Relaxed structures from a DFT study of GeH4 adsorbed on hydroxylated α-Al2O3(0001), with 15.3 bridging OH per nm²

They can include metastable forms and reference structures, such as a clean host or a free molecule. Learned potentials proposed many of the starting structures, and made any amorphous part.

A slab (Al49GeH25O84), relaxed in r2SCAN+rVV10 with the first 35 atoms held:
159
Lattice="12.5758 0 0 -6.2879 10.891 0 0 0 24" pbc="T T F"
Al 0.001 0 5
Al 8.085 1.556 5
Al 3.594 3.112 5
Al -0.897 4.668 5
Al 7.187 6.224 5
Al 2.696 7.78 5
Al -1.796 9.335 5
O 11.002 0.59 5.137
O 1.299 1.069 5.137
O 3.871 1.453 5.137
O 6.511 2.146 5.137
O 9.383 2.625 5.137
O -0.621 3.009 5.137
O 2.019 3.702 5.137
O 4.892 4.181 5.137
O 7.464 4.565 5.137
O -2.472 5.258 5.137
O 0.401 5.737 5.137
O 2.972 6.121 5.137
O 5.612 6.814 5.137
O -4.091 7.293 5.137
O -1.519 7.677 5.137
O 1.121 8.369 5.137
O 3.994 8.848 5.137
O 6.565 9.233 5.137
O -3.37 9.925 5.137
O -0.498 10.404 5.137
O 2.074 10.789 5.137
Al 5.391 1.038 6.002
Al 0.899 2.594 6.002
Al 8.984 4.149 6.002
Al 4.492 5.705 6.002
Al 0.001 7.261 6.002
Al -4.49 8.817 6.002
Al 3.594 10.373 6.002
Al 2.696 0.519 6.281
Al 10.78 2.075 6.281
Al 6.289 3.631 6.281
Al 1.797 5.187 6.281
Al -2.694 6.743 6.281
Al 5.39 8.299 6.281
Al 0.899 9.854 6.281
O 4.276 0.066 7.281
O 6.789 0.559 7.278
O 9.598 0.933 7.279
O -0.216 1.621 7.281
O 2.297 2.115 7.278
O 5.107 2.489 7.279
O 7.868 3.177 7.281
O 10.382 3.671 7.278
O 0.615 4.045 7.279
O 3.377 4.733 7.281
O 5.891 5.227 7.278
O 8.7 5.601 7.279
O -1.114 6.289 7.28
O 1.399 6.783 7.278
O 4.208 7.156 7.279
O 6.97 7.845 7.28
O -3.092 8.338 7.278
O -0.283 8.712 7.279
O 2.479 9.401 7.281
O 4.992 9.894 7.278
O -4.775 10.268 7.279
Al -0.897 4.666 8.149
Al 8.086 1.554 8.151
Al 3.595 3.11 8.151
Al 7.188 6.222 8.151
Al 2.696 7.778 8.151
Al -1.795 9.334 8.151
Al -6.287 10.89 8.151
Al 5.387 1.038 8.612
Al 0.896 2.594 8.611
Al 8.98 4.15 8.611
Al 4.489 5.706 8.612
Al -0.002 7.262 8.611
Al -4.494 8.818 8.611
Al 3.591 10.373 8.612
O 8.36 0.121 9.464
O 11.185 0.478 9.468
O 1.112 0.965 9.466
O 3.869 1.677 9.464
O 6.694 2.034 9.468
O 9.196 2.521 9.466
O -0.623 3.232 9.462
O 2.203 3.59 9.467
O 4.705 4.076 9.466
O 7.462 4.788 9.464
O -2.289 5.146 9.468
O 0.214 5.632 9.465
O 2.97 6.344 9.464
O 5.796 6.701 9.468
O 8.298 7.188 9.465
O -1.522 7.9 9.464
O 1.305 8.257 9.468
O 3.807 8.744 9.467
O 6.563 9.456 9.464
O -3.187 9.814 9.467
O -0.684 10.299 9.467
Al 2.696 0.518 10.387
Al 10.78 2.073 10.387
Al 6.289 3.629 10.387
Al 1.799 5.185 10.386
Al -2.696 6.742 10.386
Al 5.391 8.297 10.387
Al 0.9 9.853 10.387
Al 12.553 0.021 10.723
Al 8.062 1.576 10.723
Al 3.572 3.132 10.723
Al -0.919 4.686 10.718
Al 7.165 6.244 10.723
Al 2.673 7.8 10.723
Al -1.819 9.356 10.722
O 6.938 0.443 11.61
O 9.604 1.1 11.568
O -0.424 1.542 11.628
O 2.447 2 11.61
H 0.33 2.157 11.648
O 5.113 2.655 11.568
O 7.662 3.098 11.629
O -2.044 3.557 11.61
O 0.622 4.21 11.564
O 3.17 4.653 11.629
O 6.04 5.111 11.611
O 8.707 5.769 11.569
O -1.314 6.212 11.622
O 1.547 6.667 11.609
H -0.563 6.831 11.628
O 4.214 7.322 11.568
O 6.764 7.765 11.628
O -2.948 8.224 11.604
H 7.517 8.38 11.648
O -0.278 8.877 11.567
O 2.271 9.32 11.629
O 5.141 9.778 11.61
O -4.769 10.436 11.568
O -2.22 10.876 11.629
H 4.821 0.6 11.651
H 8.415 3.712 11.651
H 3.923 5.268 11.651
H 3.025 9.935 11.651
H 7.331 0.157 12.438
H 2.842 1.714 12.437
H -1.648 3.271 12.436
H 6.436 4.827 12.438
H 1.937 6.382 12.438
H -2.583 7.953 12.449
H 5.537 9.493 12.437
H 9.772 1.358 12.474
H 5.281 2.914 12.474
H 0.792 4.452 12.474
H 8.869 6.03 12.475
H 4.383 7.579 12.474
H -0.11 9.128 12.474
H -4.603 10.695 12.474
H -0.95 4.733 14.238
H -0.199 7.116 14.17
H -2.633 6.576 14.305
Ge -1.232 6.146 14.719
H -1.173 6.164 16.246

A slab (Al49GeH25O84), relaxed in r2SCAN+rVV10 with the first 35 atoms held:
159
Lattice="12.5758 0 0 -6.2879 10.891 0 0 0 24" pbc="T T F"
Al 0.001 0 5
Al 8.085 1.556 5
Al 3.594 3.112 5
Al -0.897 4.668 5
Al 7.187 6.224 5
Al 2.696 7.78 5
Al -1.796 9.335 5
O 11.002 0.59 5.137
O 1.299 1.069 5.137
O 3.871 1.453 5.137
O 6.511 2.146 5.137
O 9.383 2.625 5.137
O -0.621 3.009 5.137
O 2.019 3.702 5.137
O 4.892 4.181 5.137
O 7.464 4.565 5.137
O -2.472 5.258 5.137
O 0.401 5.737 5.137
O 2.972 6.121 5.137
O 5.612 6.814 5.137
O -4.091 7.293 5.137
O -1.519 7.677 5.137
O 1.121 8.369 5.137
O 3.994 8.848 5.137
O 6.565 9.233 5.137
O -3.37 9.925 5.137
O -0.498 10.404 5.137
O 2.074 10.789 5.137
Al 5.391 1.038 6.002
Al 0.899 2.594 6.002
Al 8.984 4.149 6.002
Al 4.492 5.705 6.002
Al 0.001 7.261 6.002
Al -4.49 8.817 6.002
Al 3.594 10.373 6.002
Al 2.696 0.519 6.281
Al 10.78 2.075 6.281
Al 6.289 3.631 6.281
Al 1.797 5.187 6.281
Al -2.694 6.743 6.281
Al 5.39 8.299 6.281
Al 0.899 9.854 6.281
O 4.276 0.066 7.281
O 6.789 0.559 7.278
O 9.598 0.933 7.279
O -0.216 1.621 7.28
O 2.298 2.115 7.278
O 5.107 2.489 7.279
O 7.869 3.177 7.281
O 10.382 3.671 7.278
O 0.615 4.045 7.278
O 3.377 4.733 7.281
O 5.891 5.227 7.278
O 8.699 5.601 7.279
O -1.114 6.289 7.28
O 1.399 6.783 7.278
O 4.208 7.156 7.279
O 6.97 7.845 7.28
O -3.092 8.339 7.278
O -0.283 8.712 7.279
O 2.479 9.401 7.28
O 4.992 9.894 7.278
O -4.775 10.268 7.279
Al -0.897 4.666 8.149
Al 8.086 1.555 8.151
Al 3.595 3.11 8.151
Al 7.187 6.222 8.151
Al 2.696 7.778 8.151
Al -1.795 9.334 8.151
Al -6.287 10.89 8.151
Al 5.388 1.038 8.612
Al 0.897 2.594 8.611
Al 8.98 4.15 8.611
Al 4.489 5.706 8.612
Al -0.002 7.262 8.611
Al -4.494 8.818 8.611
Al 3.591 10.373 8.612
O 8.36 0.121 9.464
O 11.185 0.478 9.468
O 1.112 0.965 9.466
O 3.869 1.677 9.464
O 6.695 2.034 9.468
O 9.197 2.52 9.466
O -0.623 3.232 9.462
O 2.204 3.59 9.467
O 4.706 4.076 9.466
O 7.462 4.789 9.464
O -2.288 5.146 9.467
O 0.214 5.632 9.466
O 2.97 6.344 9.463
O 5.796 6.701 9.468
O 8.298 7.188 9.465
O -1.522 7.9 9.463
O 1.305 8.257 9.468
O 3.807 8.744 9.466
O 6.563 9.457 9.463
O -3.187 9.814 9.467
O -0.684 10.299 9.466
Al 2.696 0.518 10.387
Al 10.78 2.074 10.387
Al 6.29 3.63 10.387
Al 1.799 5.185 10.387
Al -2.696 6.741 10.385
Al 5.391 8.297 10.387
Al 0.9 9.853 10.387
Al 12.553 0.021 10.722
Al 8.062 1.576 10.723
Al 3.572 3.132 10.723
Al -0.918 4.686 10.718
Al 7.164 6.244 10.723
Al 2.673 7.8 10.722
Al -1.819 9.355 10.722
O 6.937 0.443 11.61
H 4.822 0.599 11.65
O 9.604 1.1 11.568
O -0.424 1.543 11.628
O 2.447 2 11.61
H 0.33 2.157 11.648
O 5.113 2.655 11.568
O 7.662 3.098 11.629
O -2.045 3.558 11.608
O 0.622 4.21 11.564
O 3.171 4.653 11.628
O 6.04 5.111 11.61
O 8.707 5.768 11.568
O -1.316 6.212 11.623
O 1.549 6.666 11.61
H -0.566 6.833 11.63
O 4.214 7.323 11.568
O 6.764 7.766 11.628
O -2.949 8.224 11.604
H 7.517 8.38 11.648
O -0.278 8.876 11.566
O 2.271 9.32 11.629
O 5.141 9.779 11.61
O -4.769 10.436 11.568
O -2.219 10.876 11.629
H 8.415 3.713 11.652
H 3.924 5.268 11.65
H 3.024 9.935 11.651
H 7.33 0.158 12.438
H 2.844 1.713 12.436
H -1.654 3.274 12.438
H 6.436 4.827 12.437
H 1.942 6.382 12.438
H -2.584 7.955 12.449
H 5.536 9.493 12.437
H 9.772 1.358 12.474
H 5.282 2.912 12.474
H 0.793 4.453 12.474
H 8.871 6.028 12.475
H 4.382 7.582 12.474
H -0.109 9.123 12.474
H -4.603 10.696 12.474
H -0.937 4.74 14.241
H -0.207 7.13 14.155
H -2.636 6.571 14.312
Ge -1.226 6.155 14.717
H -1.155 6.18 16.243

A slab (Al49GeH25O84), relaxed in r2SCAN+rVV10 with the first 35 atoms held:
159
Lattice="12.5758 0 0 -6.2879 10.891 0 0 0 24" pbc="T T F"
Al 0.001 0 5
Al 8.085 1.556 5
Al 3.594 3.112 5
Al -0.897 4.668 5
Al 7.187 6.224 5
Al 2.696 7.78 5
Al -1.796 9.335 5
O 11.002 0.59 5.137
O 1.299 1.069 5.137
O 3.871 1.453 5.137
O 6.511 2.146 5.137
O 9.383 2.625 5.137
O -0.621 3.009 5.137
O 2.019 3.702 5.137
O 4.892 4.181 5.137
O 7.464 4.565 5.137
O -2.472 5.258 5.137
O 0.401 5.737 5.137
O 2.972 6.121 5.137
O 5.612 6.814 5.137
O -4.091 7.293 5.137
O -1.519 7.677 5.137
O 1.121 8.369 5.137
O 3.994 8.848 5.137
O 6.565 9.233 5.137
O -3.37 9.925 5.137
O -0.498 10.404 5.137
O 2.074 10.789 5.137
Al 5.391 1.038 6.002
Al 0.899 2.594 6.002
Al 8.984 4.149 6.002
Al 4.492 5.705 6.002
Al 0.001 7.261 6.002
Al -4.49 8.817 6.002
Al 3.594 10.373 6.002
Al 2.696 0.519 6.281
Al 10.78 2.075 6.281
Al 6.289 3.631 6.281
Al 1.797 5.187 6.281
Al -2.694 6.743 6.281
Al 5.39 8.299 6.281
Al 0.899 9.854 6.281
O 4.276 0.066 7.281
O 6.789 0.559 7.278
O 9.598 0.933 7.279
O -0.216 1.621 7.281
O 2.297 2.115 7.278
O 5.107 2.489 7.279
O 7.869 3.177 7.281
O 10.382 3.671 7.278
O 0.615 4.045 7.278
O 3.377 4.733 7.281
O 5.891 5.227 7.278
O 8.7 5.601 7.279
O -1.115 6.289 7.28
O 1.399 6.783 7.278
O 4.208 7.156 7.279
O 6.97 7.845 7.28
O -3.092 8.338 7.278
O -0.283 8.712 7.279
O 2.479 9.401 7.281
O 4.992 9.894 7.278
O -4.775 10.268 7.279
Al -0.897 4.666 8.149
Al 8.086 1.555 8.151
Al 3.595 3.11 8.151
Al 7.188 6.222 8.151
Al 2.696 7.778 8.151
Al -1.795 9.334 8.151
Al -6.287 10.89 8.151
Al 5.387 1.038 8.612
Al 0.896 2.594 8.611
Al 8.98 4.15 8.612
Al 4.489 5.706 8.612
Al -0.002 7.262 8.611
Al -4.494 8.818 8.611
Al 3.591 10.373 8.612
O 8.36 0.121 9.464
O 11.185 0.478 9.468
O 1.112 0.965 9.466
O 3.869 1.677 9.464
O 6.694 2.034 9.468
O 9.197 2.521 9.467
O -0.623 3.232 9.462
O 2.203 3.59 9.467
O 4.706 4.076 9.466
O 7.462 4.789 9.464
O -2.289 5.146 9.469
O 0.214 5.632 9.465
O 2.97 6.344 9.463
O 5.796 6.701 9.468
O 8.298 7.188 9.465
O -1.522 7.9 9.463
O 1.304 8.257 9.468
O 3.807 8.744 9.466
O 6.563 9.456 9.463
O -3.187 9.814 9.467
O -0.684 10.299 9.466
Al 2.696 0.518 10.387
Al 10.78 2.073 10.386
Al 6.289 3.629 10.387
Al 1.799 5.185 10.386
Al -2.695 6.742 10.386
Al 5.391 8.297 10.387
Al 0.9 9.853 10.388
Al 12.553 0.021 10.722
Al 8.062 1.576 10.723
Al 3.571 3.132 10.722
Al -0.918 4.686 10.718
Al 7.164 6.244 10.722
Al 2.673 7.799 10.723
Al -1.819 9.356 10.722
O 6.937 0.443 11.61
O 9.604 1.101 11.569
O -0.423 1.542 11.628
O 2.447 1.999 11.61
H 0.331 2.157 11.648
O 5.113 2.655 11.568
O 7.662 3.098 11.629
O -2.042 3.557 11.612
O 0.622 4.209 11.564
O 3.17 4.654 11.628
O 6.04 5.111 11.61
O 8.706 5.769 11.569
O -1.313 6.212 11.623
O 1.546 6.667 11.608
H -0.562 6.831 11.629
O 4.214 7.322 11.568
O 6.764 7.765 11.628
O -2.947 8.224 11.604
H 7.517 8.38 11.647
O -0.278 8.877 11.567
O 2.271 9.32 11.629
O 5.141 9.779 11.61
O -4.769 10.435 11.568
O -2.22 10.876 11.629
H 4.821 0.6 11.651
H 8.415 3.712 11.652
H 3.922 5.269 11.65
H 3.025 9.935 11.651
H 7.329 0.158 12.438
H 2.842 1.715 12.437
H -1.642 3.266 12.435
H 6.436 4.826 12.437
H 1.931 6.382 12.44
H -2.57 7.958 12.447
H 5.537 9.493 12.437
H 9.77 1.36 12.474
H 5.28 2.914 12.474
H 0.791 4.46 12.472
H 8.863 6.034 12.476
H 4.382 7.578 12.474
H -0.112 9.126 12.476
H -4.601 10.693 12.473
H -2.393 5.201 14.22
H 0.07 5.627 14.218
H -1.519 7.545 14.268
Ge -1.282 6.11 14.718
H -1.27 6.089 16.246
